Relaxed structures from a DFT study of these cases:
- the reaction [C6H6N]* + Ru(tmm)(CO)3 → [C6H6N]Ru(tmm)(CO)2* + CO (Ru(tmm)(CO)3 = tricarbonyl(trimethylenemethane)ruthenium) at a full inhibitor layer of aniline (bound by aniline + OH* → C6H6N* + H2O; 4.5 per nm²), less one molecule per cell, on amorphous Al2O3 with 7.2 OH per nm²
- tricarbonyl(trimethylenemethane)ruthenium adsorbed on a full inhibitor layer of aniline (bound by aniline + OH* → C6H6N* + H2O; 4.5 per nm²), less one molecule per cell, on amorphous Al2O3 with 7.2 OH per nm²
- the reaction O-H* + Ru(tmm)(CO)3 → O-Ru(CO)3(tmm·H)* (Ru(tmm)(CO)3 = tricarbonyl(trimethylenemethane)ruthenium) at a full inhibitor layer of aniline (bound by aniline + OH* → C6H6N* + H2O; 4.5 per nm²), less one molecule per cell, on amorphous Al2O3 with 7.2 OH per nm²
- the reaction Ru(tmm)(CO)3 → Ru(tmm)(CO)2* + CO (Ru(tmm)(CO)3 = tricarbonyl(trimethylenemethane)ruthenium) at a full inhibitor layer of aniline (bound by aniline + OH* → C6H6N* + H2O; 4.5 per nm²), less one molecule per cell, on amorphous Al2O3 with 7.2 OH per nm²
- the reaction [C6H6N]* + Ru(tmm)(CO)3 → [C6H6N]Ru(tmm)(CO)2* + CO (Ru(tmm)(CO)3 = tricarbonyl(trimethylenemethane)ruthenium) at a full inhibitor layer of aniline (bound by aniline + OH* → C6H6N* + H2O; 4.5 per nm²) on amorphous Al2O3 with 7.2 OH per nm²
- the reaction Ru(tmm)(CO)3 → Ru(tmm)(CO)2* + CO (Ru(tmm)(CO)3 = tricarbonyl(trimethylenemethane)ruthenium) at a full inhibitor layer of aniline (bound by aniline + OH* → C6H6N* + H2O; 4.5 per nm²) on amorphous Al2O3 with 7.2 OH per nm²
- tricarbonyl(trimethylenemethane)ruthenium adsorbed on a full inhibitor layer of aniline (bound by aniline + OH* → C6H6N* + H2O; 4.5 per nm²) on amorphous Al2O3 with 7.2 OH per nm²
- the reaction O-H* + Ru(tmm)(CO)3 → O-Ru(CO)3(tmm·H)* (Ru(tmm)(CO)3 = tricarbonyl(trimethylenemethane)ruthenium) at a full inhibitor layer of aniline (bound by aniline + OH* → C6H6N* + H2O; 4.5 per nm²) on amorphous Al2O3 with 7.2 OH per nm²

They can include metastable forms and reference structures, such as a clean host or a free molecule. Learned potentials proposed many of the starting structures, and made any amorphous part.

A slab (Al36C37H45N5O59Ru), relaxed in r2SCAN+rVV10 with the first 52 atoms held:
183
Lattice="10.3634 0 0 -0.0736 10.699 0 0 0 32.5" pbc="T T F"
H 0.559 4.656 6
H 9.607 0.713 6.199
H 5.632 10.403 6.731
O 0.467 5.129 6.829
O 9.748 10.666 6.761
H 9.216 6.821 7.071
O 5.081 10.394 7.52
H 5.85 3.325 7.611
H 1.074 0.032 7.696
O 8.667 6.339 7.703
O 9.895 2.857 7.856
O 7.309 9.059 7.923
O 7.394 1.112 8.008
O 5.21 2.731 8.013
O 2.407 3.369 8.13
Al 9.449 4.684 8.081
Al 1.776 5.05 8.104
O 2.843 6.349 8.106
Al 8.641 10.293 8.097
O 1.708 0.529 8.281
Al 1.059 2.227 8.485
Al 5.694 1.061 8.626
O 7.882 4.029 8.639
O 9.609 8.793 8.656
Al 8.473 2.212 8.85
Al 5.698 9.097 8.78
Al 8.071 7.672 8.858
O 3.776 9.044 9.201
Al 3.864 3.176 9.336
O 0.419 4.942 9.326
O 9.387 0.712 9.424
Al 3.141 7.388 9.432
O 4.031 1.361 9.509
O 6.329 7.542 9.528
Al 2.936 10.63 9.5
O 5.972 10.427 9.972
Al 6.879 4.149 10.114
O 0.801 2.328 10.245
O 5.134 4.168 10.174
Al 10.305 8.272 10.16
O 1.593 7.613 10.329
O 9.011 7.104 10.36
O 7.605 2.534 10.503
O 2.728 4.054 10.619
Al 0.226 0.58 10.739
O 4.096 6.629 10.674
Al 0.954 4.024 10.781
O 1.936 10.629 10.955
O 7.274 5.504 11.122
Al 5.875 6.843 11.183
O 9.971 9.604 11.252
Al 4.009 4.947 11.604
Al 5.866 10.11 11.639
Al 8.894 5.933 11.712
O 10.07 4.552 11.955
Al 7.997 1.805 12.09
Al 1.992 7.285 12.082
O 9.72 1.314 12.205
O 6.368 8.46 12.218
O 4.379 10.56 12.505
O 6.87 0.529 12.594
O 2.492 5.664 12.564
O 5.243 5.957 12.613
O 0.284 7.428 12.664
Al 2.541 10.399 12.682
O 4.473 3.584 12.785
Al 10.096 9.125 12.904
O 7.572 3.113 13.148
O 2.74 8.548 13.067
O 2.314 1.421 13.325
O 8.633 5.924 13.518
O 0.87 10.243 13.533
Al 0.355 1.225 13.724
Al 3.513 2.54 13.809
Al 5.99 3.375 13.753
Al 9.733 4.347 13.824
Al 7.095 8.555 13.907
Al 5.411 0.236 14.025
O 8.842 8.575 13.976
Al 2.281 5.41 14.294
Al 5.161 6.179 14.31
O 0.265 2.892 14.36
O 5.09 1.918 14.493
O 0.581 5.518 14.536
Al 9.966 7.036 14.477
H 1.653 3.365 14.841
O 2.614 3.737 14.79
O 6.51 7.171 14.795
O 6.028 4.729 14.912
O 3.518 6.581 14.865
Al 2.88 8.338 14.949
O 4.015 9.891 14.911
O 6.681 10.041 14.856
O 9.384 0.897 14.963
Al 7.651 5.601 15.097
O 1.028 8.042 15.168
O 8.657 4.125 15.307
Al 8.105 0.059 15.833
Al 9.318 2.549 15.816
H 4.129 9.882 15.882
H 1.993 1.514 15.985
H 6.776 2.145 16.105
N 8.87 6.714 16.09
H 0.944 8.109 16.131
H 8.476 7.629 16.331
N 7.555 1.732 16.616
N 2.98 8.596 16.852
H 4.075 0.7 17.001
H 1.052 6.202 16.985
H 4.623 6.471 17.034
N 8.771 9.608 17.03
C 2.081 1.478 17.066
H 9.782 9.693 17.073
H 2.504 9.447 17.15
N 10.317 2.638 17.338
C 9.295 6.136 17.349
C 3.246 0.984 17.64
H 5.439 3.018 17.633
H 6.205 9.218 17.592
C 0.266 5.958 17.687
C 1.052 2.015 17.866
C 7.265 1.942 18.005
H 7.262 5.925 18.019
C 4.126 6.739 17.957
C 3.255 7.84 17.981
H 9.815 3.12 18.077
C 8.309 5.763 18.264
C 8.257 9.194 18.258
C 6.125 2.646 18.391
C 6.876 9.051 18.433
H 9.008 0.907 18.72
C 0.613 5.438 18.93
C 3.399 0.898 19.016
C 8.121 1.456 18.997
H 5.112 5.202 19.05
C 4.404 6.019 19.108
H 1.66 5.298 19.171
C 2.685 8.175 19.226
H 10.173 9.029 19.221
C 1.225 1.919 19.266
C 9.099 8.934 19.348
H 2.025 9.035 19.282
H 4.31 0.498 19.441
C 8.651 5.249 19.505
C 5.837 2.839 19.738
C 6.357 8.698 19.67
C 2.364 1.363 19.821
C 9.993 5.092 19.844
H 5.285 8.602 19.783
H 0.44 2.305 19.908
H 4.921 3.344 20.02
H 7.87 4.973 20.203
C 7.838 1.665 20.338
C 3.822 6.349 20.328
C 2.957 7.439 20.368
C 8.574 8.567 20.575
C 6.695 2.36 20.718
C 7.197 8.453 20.749
H 10.268 4.693 20.814
H 2.458 1.303 20.898
H 8.513 1.262 21.085
H 4.042 5.777 21.22
H 2.472 7.716 21.299
H 9.247 8.372 21.403
H 5.271 0.264 21.61
H 3.955 9.609 21.591
H 6.783 8.17 21.709
H 6.469 2.527 21.765
C 4.567 10.286 22.174
O 3.794 3.417 22.806
O 0.651 10.658 22.857
C 1.773 0.211 23.246
C 3.684 2.355 23.221
C 4.988 9.89 23.48
H 6.386 0.892 23.702
H 3.415 8.412 23.688
Ru 3.546 0.563 23.871
C 5.735 0.206 24.229
C 4.039 9.119 24.22
H 5.981 0.015 25.266
H 4.248 8.885 25.256
C 3.078 0.993 25.678
O 2.834 1.222 26.772

A slab (Al36C37H45N5O59Ru), relaxed in r2SCAN+rVV10 with the first 52 atoms held:
183
Lattice="10.3634 0 0 -0.0736 10.699 0 0 0 32.5" pbc="T T F"
H 0.559 4.656 6
H 9.607 0.713 6.199
H 5.632 10.403 6.731
O 0.467 5.129 6.829
O 9.748 10.666 6.761
H 9.216 6.821 7.071
O 5.081 10.394 7.52
H 5.85 3.325 7.611
H 1.074 0.032 7.696
O 8.667 6.339 7.703
O 9.895 2.857 7.856
O 7.309 9.059 7.923
O 7.394 1.112 8.008
O 5.21 2.731 8.013
O 2.407 3.369 8.13
Al 9.449 4.684 8.081
Al 1.776 5.05 8.104
O 2.843 6.349 8.106
Al 8.641 10.293 8.097
O 1.708 0.529 8.281
Al 1.059 2.227 8.485
Al 5.694 1.061 8.626
O 7.882 4.029 8.639
O 9.609 8.793 8.656
Al 8.473 2.212 8.85
Al 5.698 9.097 8.78
Al 8.071 7.672 8.858
O 3.776 9.044 9.201
Al 3.864 3.176 9.336
O 0.419 4.942 9.326
O 9.387 0.712 9.424
Al 3.141 7.388 9.432
O 4.031 1.361 9.509
O 6.329 7.542 9.528
Al 2.936 10.63 9.5
O 5.972 10.427 9.972
Al 6.879 4.149 10.114
O 0.801 2.328 10.245
O 5.134 4.168 10.174
Al 10.305 8.272 10.16
O 1.593 7.613 10.329
O 9.011 7.104 10.36
O 7.605 2.534 10.503
O 2.728 4.054 10.619
Al 0.226 0.58 10.739
O 4.096 6.629 10.674
Al 0.954 4.024 10.781
O 1.936 10.629 10.955
O 7.274 5.504 11.122
Al 5.875 6.843 11.183
O 9.971 9.604 11.252
Al 4.009 4.947 11.604
Al 5.866 10.11 11.639
Al 8.895 5.931 11.713
O 10.071 4.55 11.957
Al 7.997 1.805 12.09
Al 1.992 7.285 12.081
O 9.721 1.315 12.206
O 6.367 8.459 12.217
O 4.378 10.557 12.506
O 6.87 0.529 12.593
O 2.491 5.663 12.563
O 5.243 5.955 12.613
O 0.284 7.427 12.664
Al 2.539 10.398 12.683
O 4.474 3.582 12.781
Al 10.095 9.124 12.904
O 7.573 3.111 13.15
O 2.74 8.547 13.067
O 2.311 1.421 13.323
O 8.634 5.922 13.518
O 0.868 10.242 13.534
Al 0.353 1.223 13.727
Al 3.512 2.539 13.802
Al 5.99 3.374 13.751
Al 9.735 4.346 13.828
Al 7.093 8.552 13.905
Al 5.404 0.234 14.027
O 8.84 8.574 13.975
Al 2.281 5.41 14.293
Al 5.161 6.176 14.31
O 0.267 2.89 14.37
O 5.086 1.917 14.491
O 0.582 5.517 14.539
Al 9.968 7.035 14.476
H 1.645 3.363 14.826
O 2.611 3.735 14.783
O 6.51 7.168 14.793
O 6.028 4.726 14.911
O 3.518 6.58 14.861
Al 2.879 8.336 14.949
O 3.999 9.898 14.916
O 6.672 10.037 14.852
O 9.378 0.896 14.961
Al 7.652 5.602 15.097
O 1.028 8.042 15.166
O 8.659 4.126 15.311
Al 8.095 0.058 15.828
Al 9.311 2.545 15.822
H 4.099 9.907 15.888
H 2.018 1.592 16.006
H 6.773 2.145 16.058
N 8.874 6.719 16.087
H 0.954 8.095 16.131
H 8.482 7.637 16.326
N 7.536 1.735 16.594
N 2.967 8.572 16.854
H 4.081 0.735 17.02
H 4.695 6.511 16.985
N 8.752 9.605 17.029
C 2.074 1.474 17.082
H 1.039 6.218 17.062
H 9.764 9.677 17.069
H 2.477 9.407 17.17
C 9.269 6.129 17.349
N 10.292 2.594 17.361
H 5.394 3.034 17.534
H 6.18 9.28 17.608
C 3.228 0.956 17.653
C 0.229 5.95 17.729
C 1.013 1.943 17.884
H 7.216 5.913 17.945
C 4.201 6.746 17.918
C 7.197 1.944 17.972
C 3.288 7.811 17.969
H 9.769 3.036 18.111
C 8.253 5.738 18.223
C 6.042 2.645 18.316
C 8.236 9.199 18.26
C 6.853 9.094 18.444
H 8.908 0.902 18.747
C 3.343 0.77 19.024
C 8.011 1.45 18.993
H 5.271 5.242 18.981
C 0.533 5.395 18.969
C 4.535 6.031 19.057
H 1.572 5.257 19.243
C 2.727 8.109 19.227
H 10.153 8.987 19.209
C 1.143 1.743 19.278
H 2.029 8.937 19.303
C 9.078 8.919 19.343
H 4.245 0.355 19.453
C 8.55 5.184 19.457
C 5.692 2.814 19.652
C 6.332 8.762 19.686
C 2.271 1.152 19.823
C 9.88 5.011 19.833
H 5.259 8.7 19.81
H 0.334 2.07 19.924
H 4.767 3.324 19.896
H 7.749 4.884 20.121
C 7.663 1.632 20.323
C 3.977 6.34 20.292
C 3.068 7.391 20.362
C 8.551 8.569 20.576
C 6.499 2.312 20.663
H 10.114 4.565 20.792
C 7.173 8.496 20.76
H 2.32 0.994 20.895
H 8.299 1.209 21.092
H 2.337 3.455 21.201
H 4.262 5.788 21.179
H 2.618 7.663 21.312
H 9.224 8.356 21.399
H 6.22 2.443 21.702
H 6.76 8.225 21.724
H 1.712 5.06 21.839
C 2.138 4.088 22.058
O 0.124 0.501 22.408
H 3.584 1.946 22.728
C 0.499 1.464 22.903
C 2.94 3.953 23.234
C 3.349 2.619 23.544
O 8.902 4.609 23.617
C 9.871 4.005 23.698
Ru 1.152 3.032 23.778
H 2.074 5.709 24.167
C 2.503 4.732 24.35
H 3.863 2.433 24.479
H 2.992 4.596 25.306
C 0.945 2.337 25.548
O 0.862 1.946 26.619

A slab (Al36C37H45N5O59Ru), relaxed in r2SCAN+rVV10 with the first 52 atoms held:
183
Lattice="10.3634 0 0 -0.0736 10.699 0 0 0 32.5" pbc="T T F"
H 0.559 4.656 6
H 9.607 0.713 6.199
H 5.632 10.403 6.731
O 0.467 5.129 6.829
O 9.748 10.666 6.761
H 9.216 6.821 7.071
O 5.081 10.394 7.52
H 5.85 3.325 7.611
H 1.074 0.032 7.696
O 8.667 6.339 7.703
O 9.895 2.857 7.856
O 7.309 9.059 7.923
O 7.394 1.112 8.008
O 5.21 2.731 8.013
O 2.407 3.369 8.13
Al 9.449 4.684 8.081
Al 1.776 5.05 8.104
O 2.843 6.349 8.106
Al 8.641 10.293 8.097
O 1.708 0.529 8.281
Al 1.059 2.227 8.485
Al 5.694 1.061 8.626
O 7.882 4.029 8.639
O 9.609 8.793 8.656
Al 8.473 2.212 8.85
Al 5.698 9.097 8.78
Al 8.071 7.672 8.858
O 3.776 9.044 9.201
Al 3.864 3.176 9.336
O 0.419 4.942 9.326
O 9.387 0.712 9.424
Al 3.141 7.388 9.432
O 4.031 1.361 9.509
O 6.329 7.542 9.528
Al 2.936 10.63 9.5
O 5.972 10.427 9.972
Al 6.879 4.149 10.114
O 0.801 2.328 10.245
O 5.134 4.168 10.174
Al 10.305 8.272 10.16
O 1.593 7.613 10.329
O 9.011 7.104 10.36
O 7.605 2.534 10.503
O 2.728 4.054 10.619
Al 0.226 0.58 10.739
O 4.096 6.629 10.674
Al 0.954 4.024 10.781
O 1.936 10.629 10.955
O 7.274 5.504 11.122
Al 5.875 6.843 11.183
O 9.971 9.604 11.252
Al 4.009 4.947 11.604
Al 5.865 10.11 11.639
Al 8.894 5.933 11.712
O 10.07 4.552 11.954
Al 7.997 1.805 12.09
Al 1.993 7.285 12.082
O 9.72 1.313 12.204
O 6.367 8.46 12.218
O 4.379 10.561 12.505
O 6.87 0.529 12.595
O 2.492 5.663 12.564
O 5.244 5.957 12.613
O 0.285 7.427 12.664
Al 2.541 10.399 12.682
O 4.472 3.584 12.786
Al 10.097 9.125 12.904
O 7.572 3.112 13.149
O 2.741 8.548 13.067
O 2.314 1.422 13.326
O 8.633 5.924 13.517
O 0.871 10.243 13.533
Al 0.357 1.226 13.724
Al 3.514 2.54 13.811
Al 5.991 3.376 13.755
Al 9.733 4.347 13.824
Al 7.095 8.556 13.907
Al 5.413 0.237 14.026
O 8.842 8.575 13.976
Al 2.281 5.411 14.295
Al 5.162 6.179 14.31
O 0.263 2.892 14.358
O 5.09 1.918 14.494
O 0.581 5.518 14.537
Al 9.967 7.036 14.476
O 2.617 3.738 14.794
O 6.51 7.172 14.794
H 1.659 3.367 14.851
O 6.027 4.729 14.913
O 3.519 6.581 14.865
Al 2.881 8.338 14.949
O 4.018 9.889 14.912
O 6.683 10.043 14.856
O 9.387 0.896 14.964
Al 7.651 5.602 15.097
O 1.03 8.041 15.168
O 8.656 4.126 15.307
Al 8.107 0.059 15.834
Al 9.322 2.55 15.814
H 4.135 9.879 15.882
H 1.995 1.499 15.987
H 6.78 2.145 16.115
N 8.869 6.717 16.087
H 0.947 8.108 16.131
H 8.475 7.633 16.324
N 7.561 1.731 16.621
N 2.979 8.597 16.852
H 4.077 0.691 17.01
H 1.044 6.208 17.008
H 4.592 6.447 17.039
N 8.773 9.606 17.03
C 2.086 1.479 17.069
H 2.509 9.452 17.148
H 9.784 9.688 17.072
N 10.326 2.65 17.332
C 9.282 6.141 17.35
C 3.25 0.988 17.647
H 6.206 9.216 17.589
H 5.451 3.011 17.657
C 0.25 5.965 17.703
C 1.061 2.029 17.865
C 7.283 1.938 18.012
H 7.242 5.929 17.997
C 4.101 6.727 17.962
C 3.246 7.84 17.983
H 9.825 3.137 18.069
C 8.287 5.768 18.255
C 8.259 9.189 18.257
C 6.144 2.639 18.408
C 6.877 9.046 18.43
H 9.033 0.905 18.71
C 3.407 0.917 19.024
C 8.147 1.451 18.996
C 0.584 5.449 18.951
H 5.065 5.179 19.058
C 4.371 6.007 19.116
H 1.627 5.312 19.204
C 2.682 8.188 19.227
H 10.174 9.02 19.219
C 1.237 1.95 19.266
C 9.099 8.925 19.345
H 2.034 9.057 19.281
H 4.316 0.52 19.452
C 8.615 5.258 19.5
C 6.357 8.685 19.664
C 2.376 1.399 19.825
C 5.868 2.831 19.758
H 5.285 8.587 19.776
H 0.456 2.347 19.905
C 9.953 5.104 19.854
H 4.956 3.336 20.05
H 7.827 4.984 20.191
C 7.875 1.657 20.339
C 3.797 6.351 20.335
C 2.946 7.453 20.372
C 8.574 8.551 20.57
C 6.735 2.352 20.73
C 7.198 8.434 20.742
H 10.217 4.709 20.829
H 2.472 1.353 20.903
H 8.558 1.255 21.08
H 4.01 5.779 21.229
H 2.467 7.74 21.303
H 9.246 8.351 21.397
H 5.326 0.222 21.609
H 3.983 9.593 21.616
H 6.783 8.145 21.7
H 6.52 2.517 21.779
C 4.61 10.268 22.186
O 3.937 3.423 22.771
O 0.778 0.037 22.882
C 3.797 2.368 23.197
C 1.834 0.269 23.262
C 5.03 9.882 23.496
H 6.462 0.86 23.688
H 3.43 8.437 23.733
Ru 3.618 0.59 23.873
C 5.799 0.196 24.228
C 4.069 9.141 24.252
H 6.048 0.014 25.266
H 4.279 8.918 25.291
C 3.166 1.062 25.675
O 2.924 1.321 26.762

A slab (Al36C31H40N4O60Ru), relaxed in r2SCAN+rVV10 with the first 52 atoms held:
172
Lattice="10.3634 0 0 -0.0736 10.699 0 0 0 32.5" pbc="T T F"
H 0.559 4.656 6
H 9.607 0.713 6.199
H 5.632 10.403 6.731
O 0.467 5.129 6.829
O 9.748 10.666 6.761
H 9.216 6.821 7.071
O 5.081 10.394 7.52
H 5.85 3.325 7.611
H 1.074 0.032 7.696
O 8.667 6.339 7.703
O 9.895 2.857 7.856
O 7.309 9.059 7.923
O 7.394 1.112 8.008
O 5.21 2.731 8.013
O 2.407 3.369 8.13
Al 9.449 4.684 8.081
Al 1.776 5.05 8.104
O 2.843 6.349 8.106
Al 8.641 10.293 8.097
O 1.708 0.529 8.281
Al 1.059 2.227 8.485
Al 5.694 1.061 8.626
O 7.882 4.029 8.639
O 9.609 8.793 8.656
Al 8.473 2.212 8.85
Al 5.698 9.097 8.78
Al 8.071 7.672 8.858
O 3.776 9.044 9.201
Al 3.864 3.176 9.336
O 0.419 4.942 9.326
O 9.387 0.712 9.424
Al 3.141 7.388 9.432
O 4.031 1.361 9.509
O 6.329 7.542 9.528
Al 2.936 10.63 9.5
O 5.972 10.427 9.972
Al 6.879 4.149 10.114
O 0.801 2.328 10.245
O 5.134 4.168 10.174
Al 10.305 8.272 10.16
O 1.593 7.613 10.329
O 9.011 7.104 10.36
O 7.605 2.534 10.503
O 2.728 4.054 10.619
Al 0.226 0.58 10.739
O 4.096 6.629 10.674
Al 0.954 4.024 10.781
O 1.936 10.629 10.955
O 7.274 5.504 11.122
Al 5.875 6.843 11.183
O 9.971 9.604 11.252
Al 4.009 4.947 11.604
Al 5.863 10.109 11.637
Al 8.899 5.922 11.709
O 10.065 4.533 11.956
Al 8.001 1.805 12.089
Al 1.997 7.285 12.079
O 9.722 1.307 12.218
O 6.358 8.456 12.215
O 4.373 10.558 12.503
O 6.86 0.541 12.585
O 2.489 5.662 12.563
O 5.244 5.959 12.616
O 0.282 7.417 12.647
Al 2.536 10.404 12.682
O 4.479 3.583 12.78
Al 10.103 9.122 12.898
O 2.729 8.554 13.07
O 7.599 3.111 13.166
O 2.31 1.422 13.338
O 8.622 5.9 13.512
O 0.874 10.235 13.541
Al 6.001 3.385 13.745
Al 0.338 1.205 13.754
Al 3.515 2.542 13.805
Al 9.702 4.316 13.84
Al 7.093 8.538 13.898
O 8.834 8.574 13.936
Al 5.41 0.236 14.015
Al 2.262 5.421 14.296
Al 5.16 6.183 14.316
O 0.226 2.863 14.411
Al 9.951 7.015 14.43
O 5.096 1.921 14.482
O 0.559 5.493 14.523
O 2.614 3.743 14.786
O 6.516 7.164 14.812
O 6.67 10.024 14.829
H 1.668 3.367 14.874
O 6.036 4.734 14.906
O 3.515 6.589 14.85
O 4.029 9.888 14.922
O 9.383 0.839 15.003
Al 2.851 8.349 14.952
Al 7.663 5.622 15.121
O 0.995 7.989 15.159
O 8.645 4.134 15.356
Al 8.082 0.001 15.841
Al 9.276 2.52 15.839
H 6.774 2.074 15.902
O 8.891 6.726 15.928
H 4.221 9.879 15.875
H 1.898 1.533 16.027
H 0.894 8.057 16.119
H 8.635 7.569 16.354
N 7.486 1.701 16.526
N 2.942 8.607 16.828
H 4.084 0.935 16.966
H 3.174 5.918 17.009
N 8.594 9.429 17.03
C 2.035 1.543 17.103
H 5.846 3.704 17.134
H 5.992 8.812 17.117
H 2.774 9.57 17.113
H 9.57 9.567 17.281
N 10.171 2.483 17.437
C 3.263 1.171 17.637
C 7.069 2.084 17.842
C 0.985 1.989 17.931
C 2.73 6.393 17.873
C 2.567 7.792 17.891
C 6.215 3.177 18.009
C 6.524 8.627 18.046
C 7.896 8.896 18.13
H 9.61 2.857 18.195
H 8.201 0.565 18.861
H 2.539 4.542 18.924
C 3.48 1.139 19.009
C 7.531 1.407 18.971
C 2.401 5.618 18.976
H 4.776 7.911 19.051
C 5.838 8.107 19.137
C 2.039 8.364 19.065
H 1.917 9.444 19.112
C 1.217 1.929 19.324
C 5.819 3.578 19.278
C 8.56 8.61 19.328
H 4.441 0.843 19.409
H 5.153 4.426 19.385
H 9.628 8.796 19.402
O 9.148 4.747 19.675
C 2.429 1.508 19.845
H 0.415 2.242 19.987
C 1.913 6.204 20.138
C 7.115 1.801 20.236
C 1.736 7.584 20.17
C 6.502 7.838 20.329
C 6.263 2.887 20.4
C 7.866 8.092 20.412
C 9.227 4.744 20.814
H 2.564 1.473 20.921
H 1.672 5.597 21.002
H 7.455 1.239 21.097
H 1.358 8.063 21.066
H 5.961 7.436 21.177
H 8.402 7.89 21.332
H 5.935 3.184 21.388
H 9.628 1.91 22.038
H 1.346 3.232 21.997
Ru 9.356 4.672 22.733
C 9.342 2.437 22.94
C 1.019 3.721 22.906
C 7.501 5.001 23.044
C 9.947 6.461 23.024
O -0.026 7.515 23.249
O 6.391 5.185 23.255
H 1.754 4.345 23.4
H 8.475 2.05 23.462
C -0.01 3.114 23.69
C 9.87 3.909 24.777
H 9.014 3.558 25.339
H 0.206 4.536 25.316

A slab (Al36C31H40N4O60Ru), relaxed in r2SCAN+rVV10 with the first 52 atoms held:
172
Lattice="10.3634 0 0 -0.0736 10.699 0 0 0 32.5" pbc="T T F"
H 0.559 4.656 6
H 9.607 0.713 6.199
H 5.632 10.403 6.731
O 0.467 5.129 6.829
O 9.748 10.666 6.761
H 9.216 6.821 7.071
O 5.081 10.394 7.52
H 5.85 3.325 7.611
H 1.074 0.032 7.696
O 8.667 6.339 7.703
O 9.895 2.857 7.856
O 7.309 9.059 7.923
O 7.394 1.112 8.008
O 5.21 2.731 8.013
O 2.407 3.369 8.13
Al 9.449 4.684 8.081
Al 1.776 5.05 8.104
O 2.843 6.349 8.106
Al 8.641 10.293 8.097
O 1.708 0.529 8.281
Al 1.059 2.227 8.485
Al 5.694 1.061 8.626
O 7.882 4.029 8.639
O 9.609 8.793 8.656
Al 8.473 2.212 8.85
Al 5.698 9.097 8.78
Al 8.071 7.672 8.858
O 3.776 9.044 9.201
Al 3.864 3.176 9.336
O 0.419 4.942 9.326
O 9.387 0.712 9.424
Al 3.141 7.388 9.432
O 4.031 1.361 9.509
O 6.329 7.542 9.528
Al 2.936 10.63 9.5
O 5.972 10.427 9.972
Al 6.879 4.149 10.114
O 0.801 2.328 10.245
O 5.134 4.168 10.174
Al 10.305 8.272 10.16
O 1.593 7.613 10.329
O 9.011 7.104 10.36
O 7.605 2.534 10.503
O 2.728 4.054 10.619
Al 0.226 0.58 10.739
O 4.096 6.629 10.674
Al 0.954 4.024 10.781
O 1.936 10.629 10.955
O 7.274 5.504 11.122
Al 5.875 6.843 11.183
O 9.971 9.604 11.252
Al 4.009 4.947 11.604
Al 5.859 10.111 11.64
Al 8.896 5.919 11.705
O 10.066 4.536 11.954
Al 8.001 1.805 12.09
Al 2.004 7.286 12.08
O 9.721 1.301 12.226
O 6.358 8.46 12.221
O 4.371 10.568 12.509
O 6.859 0.542 12.583
O 2.486 5.659 12.56
O 5.25 5.954 12.609
O 0.294 7.429 12.657
Al 2.536 10.406 12.681
O 4.471 3.585 12.787
Al 10.103 9.129 12.897
O 2.739 8.558 13.068
O 7.593 3.11 13.163
O 2.309 1.42 13.35
O 8.632 5.909 13.505
O 0.877 10.234 13.543
Al 5.999 3.388 13.745
Al 0.344 1.204 13.763
Al 3.515 2.54 13.817
Al 9.713 4.328 13.837
Al 7.1 8.553 13.907
O 8.843 8.582 13.944
Al 5.416 0.24 14.021
Al 2.271 5.417 14.296
Al 5.173 6.187 14.307
O 0.222 2.867 14.402
Al 9.968 7.027 14.428
O 5.098 1.924 14.488
O 0.568 5.5 14.526
O 2.62 3.741 14.805
O 3.527 6.585 14.822
O 6.525 7.169 14.81
O 6.684 10.043 14.832
H 1.682 3.366 14.909
O 6.043 4.739 14.901
Al 2.88 8.339 14.948
O 4.059 9.87 14.936
O 9.411 0.837 15.043
Al 7.67 5.63 15.109
O 1.021 7.994 15.177
O 8.65 4.148 15.347
Al 9.289 2.538 15.835
Al 8.084 0.018 15.866
H 6.771 2.09 15.895
O 8.899 6.737 15.92
H 4.312 9.776 15.873
H 1.851 1.393 16.126
H 0.947 7.996 16.142
H 8.599 7.583 16.313
N 7.488 1.73 16.522
N 3.038 8.52 16.832
H 3.57 5.86 16.954
H 4.009 0.792 17.118
H 5.808 3.722 17.109
N 8.476 9.41 17.06
C 2.008 1.546 17.19
H 2.8 9.454 17.161
H 9.456 9.366 17.321
N 10.188 2.61 17.429
H 5.956 10.067 17.671
C 3.22 1.173 17.76
C 7.111 2.169 17.83
C 2.992 6.249 17.779
C 2.692 7.622 17.838
C 0.997 2.149 17.966
C 6.247 3.256 17.986
C 7.676 8.827 18.057
H 9.639 3.062 18.152
C 6.352 9.239 18.254
H 2.845 4.331 18.704
H 9.195 7.453 18.728
H 8.315 0.72 18.844
C 2.604 5.385 18.792
C 8.172 7.791 18.864
C 7.651 1.565 18.963
C 2.03 8.08 18.992
C 3.461 1.317 19.121
H 1.836 9.144 19.08
C 5.555 8.645 19.221
C 1.256 2.28 19.348
C 5.947 3.74 19.253
H 5.279 4.587 19.353
H 4.538 8.992 19.36
H 4.416 1.037 19.549
O 10.095 10.187 19.516
C 7.364 7.191 19.82
C 2.45 1.866 19.909
C 1.925 5.85 19.913
H 0.489 2.733 19.971
C 1.658 7.214 20.009
C 6.05 7.612 20.009
C 7.346 2.051 20.227
C 6.499 3.145 20.38
H 7.762 6.373 20.41
H 1.626 5.168 20.699
C 10.135 10.259 20.657
H 5.417 7.142 20.752
H 1.151 7.611 20.883
H 2.608 1.996 20.975
H 7.774 1.563 21.096
H 6.266 3.522 21.369
H 9.1 7.73 22.03
H 7.463 9.556 21.971
Ru 10.152 10.325 22.557
C 10.237 1.532 22.702
C 1.682 10.092 22.735
O 10.23 2.674 22.792
O 2.811 9.936 22.834
C 7.95 9.986 22.84
C 9.555 8.19 22.899
H 7.511 0.114 23.317
H 10.305 7.605 23.419
C 8.804 9.159 23.634
C 9.532 9.839 24.661
H 10.277 9.289 25.222
H 9.056 10.662 25.178
